Relaxed structures: Ag2TeCl6

Biaxial strain was applied to Ag2TeCl6 in the (11-20) plane. Positive strain is tensile. Indices refer to the conventional cell of the ordered crystal (R-3). The atoms and the rest of the lattice relaxed, so that the only stress is the imposed one.

Ag2TeCl6 (R-3), relaxed in r2SCAN+D3(BJ) (VASP):
{"group": "R-3", "cell": {"a": 6.755, "c": 17.048}, "sites": [["Ag", "6c", 0, 0, 0.3046], ["Cl", "18f", 0.0065, 0.6376, 0.7512], ["Te", "3a", 0, 0, 0]]}

Ag2TeCl6 (R-3), -1% biaxial strain in the (11-20) plane, relaxed in r2SCAN+D3(BJ) (VASP) (doubtful):
{"group": "P-1", "cell": {"a": 6.719, "b": 6.72, "c": 6.823, "alpha": 60.98, "beta": 60.64, "gamma": 60.94}, "sites": [["Ag", "2i", 0.3013, 0.3073, 0.0907], ["Cl", "2i", 0.1176, 0.3825, 0.7437], ["Cl", "2i", 0.2416, 0.8873, 0.2551], ["Cl", "2i", 0.3815, 0.758, 0.7451], ["Te", "1a", 0, 0, 0]]}

Ag2TeCl6 (R-3), -1% biaxial strain in the (11-20) plane, relaxed in rev-vdW-DF2 (Quantum ESPRESSO):
{"group": "P-1", "cell": {"a": 6.766, "b": 6.767, "c": 6.844, "alpha": 60.85, "beta": 60.53, "gamma": 60.96}, "sites": [["Ag", "2i", 0.3027, 0.3087, 0.0864], ["Cl", "2i", 0.1156, 0.3862, 0.7421], ["Cl", "2i", 0.2415, 0.8895, 0.2568], ["Cl", "2i", 0.3852, 0.7577, 0.7438], ["Te", "1a", 0, 0, 0]]}

Ag2TeCl6 (R-3), -0.5% biaxial strain in the (11-20) plane, relaxed in r2SCAN+D3(BJ) (VASP) (doubtful):
{"group": "P-1", "cell": {"a": 6.737, "b": 6.737, "c": 6.857, "alpha": 60.65, "beta": 60.82, "gamma": 60.47}, "sites": [["Ag", "2i", 0.306, 0.3031, 0.0881], ["Cl", "2i", 0.1131, 0.7581, 0.7456], ["Cl", "2i", 0.2421, 0.6181, 0.2543], ["Cl", "2i", 0.3824, 0.1155, 0.745], ["Te", "1a", 0, 0, 0]]}

Ag2TeCl6 (R-3), -0.5% biaxial strain in the (11-20) plane, relaxed in rev-vdW-DF2 (Quantum ESPRESSO):
{"group": "P-1", "cell": {"a": 6.784, "b": 6.784, "c": 6.879, "alpha": 60.53, "beta": 60.69, "gamma": 60.47}, "sites": [["Ag", "2i", 0.3068, 0.3038, 0.0858], ["Cl", "2i", 0.1114, 0.7579, 0.744], ["Cl", "2i", 0.2426, 0.6146, 0.2557], ["Cl", "2i", 0.3859, 0.114, 0.7435], ["Te", "1a", 0, 0, 0]]}

Ag2TeCl6 (R-3), +0.5% biaxial strain in the (11-20) plane, relaxed in r2SCAN+D3(BJ) (VASP):
{"group": "P-1", "cell": {"a": 6.728, "b": 6.773, "c": 6.903, "alpha": 90.33, "beta": 119.0, "gamma": 119.77}, "sites": [["Ag", "2i", 0.3871, 0.6933, 0.0834], ["Cl", "2i", 0.1298, 0.2414, 0.7476], ["Cl", "2i", 0.1392, 0.3816, 0.253], ["Cl", "2i", 0.4951, 0.1124, 0.2529], ["Te", "1a", 0, 0, 0]]}

Ag2TeCl6 (R-3), +0.5% biaxial strain in the (11-20) plane, relaxed in rev-vdW-DF2 (Quantum ESPRESSO):
{"group": "P-1", "cell": {"a": 6.772, "b": 6.819, "c": 6.924, "alpha": 90.34, "beta": 119.12, "gamma": 119.76}, "sites": [["Ag", "2i", 0.3875, 0.6935, 0.0842], ["Cl", "2i", 0.1316, 0.242, 0.7462], ["Cl", "2i", 0.1414, 0.3847, 0.2542], ["Cl", "2i", 0.4973, 0.1114, 0.2545], ["Te", "1a", 0, 0, 0]]}

Ag2TeCl6 (R-3), +1% biaxial strain in the (11-20) plane, relaxed in r2SCAN+D3(BJ) (VASP):
{"group": "P-1", "cell": {"a": 6.7, "b": 6.79, "c": 6.915, "alpha": 90.66, "beta": 118.66, "gamma": 119.52}, "sites": [["Ag", "2i", 0.384, 0.6914, 0.0817], ["Cl", "2i", 0.131, 0.2407, 0.749], ["Cl", "2i", 0.1378, 0.3807, 0.2522], ["Cl", "2i", 0.4944, 0.1114, 0.2522], ["Te", "1a", 0, 0, 0]]}

Ag2TeCl6 (R-3), +1% biaxial strain in the (11-20) plane, relaxed in rev-vdW-DF2 (Quantum ESPRESSO):
{"group": "P-1", "cell": {"a": 6.748, "b": 6.837, "c": 6.938, "alpha": 90.65, "beta": 118.8, "gamma": 119.53}, "sites": [["Ag", "2i", 0.3808, 0.6899, 0.0767], ["Cl", "2i", 0.1333, 0.2405, 0.7474], ["Cl", "2i", 0.1415, 0.3845, 0.2535], ["Cl", "2i", 0.4958, 0.1091, 0.2539], ["Te", "1a", 0, 0, 0]]}

Ag2TeCl6 (R-3), +1% biaxial strain in the (11-20) plane, other dimensions held, relaxed in r2SCAN+D3(BJ) (VASP) (doubtful):
{"group": "P-1", "cell": {"a": 6.755, "b": 6.806, "c": 6.944, "alpha": 60.82, "beta": 60.9, "gamma": 60.25}, "sites": [["Ag", "2i", 0.3058, 0.3089, 0.077], ["Cl", "2i", 0.1105, 0.3814, 0.7491], ["Cl", "2i", 0.2416, 0.8905, 0.2514], ["Cl", "2i", 0.3819, 0.7599, 0.7496], ["Te", "1a", 0, 0, 0]]}

Ag2TeCl6 (R-3), +1% biaxial strain in the (11-20) plane, other dimensions held, relaxed in rev-vdW-DF2 (Quantum ESPRESSO):
{"group": "P-1", "cell": {"a": 6.802, "b": 6.853, "c": 6.966, "alpha": 60.7, "beta": 60.78, "gamma": 60.25}, "sites": [["Ag", "2i", 0.3061, 0.3094, 0.0755], ["Cl", "2i", 0.1091, 0.3848, 0.7478], ["Cl", "2i", 0.2417, 0.892, 0.2531], ["Cl", "2i", 0.3857, 0.7595, 0.7481], ["Te", "1a", 0, 0, 0]]}
